Relaxed surfaces of CaTaN2 (R-3m)

Miller indices refer to the conventional cell with roughly a = 3.1 Å, c = 16.9 Å. A slab's termination, or an adsorbate's site, needn't be the most stable one. Unless it was free, the lattice is the bulk crystal's, which may come from another functional.

A (10-14) slab with NH3 added as an adsorbate (Ca8H3N17Ta8), relaxed in RPBE with the first 16 atoms held:
36
Lattice="6.3935 0 0 0 6.7194 0 0 0 22.1915" pbc="T T F"
Ca 1.598 2.117 6.232
Ca 4.795 2.117 6.232
N 0 4.125 6.296
N 3.197 4.125 6.296
N 0 0.248 6.421
N 3.197 0.248 6.421
Ta 1.598 5.517 6.612
Ta 4.795 5.517 6.612
N 1.598 5.53 8.572
N 4.795 5.53 8.572
N 1.598 1.868 8.678
N 4.795 1.868 8.678
Ca 0 3.614 8.716
Ca 3.197 3.614 8.716
Ta 0 0.424 8.781
Ta 3.197 0.424 8.781
Ta 1.594 1.726 10.911
Ta 4.8 1.726 10.911
N 0 0.293 11.021
N 3.197 0.285 11.012
Ca 1.591 5.265 10.985
Ca 4.802 5.265 10.985
N 0 3.341 11.114
N 3.197 3.344 11.118
Ta 0 3.337 13.074
Ta 3.197 3.366 13.077
N 1.595 1.903 13.26
N 4.799 1.903 13.26
Ca 3.197 0.05 13.446
N 1.604 4.735 13.397
N 4.789 4.735 13.397
Ca 0 0.019 13.6
N 0 6.542 16.26
H 0.815 5.988 16.546
H 5.579 5.988 16.546
H 0 0.661 16.85
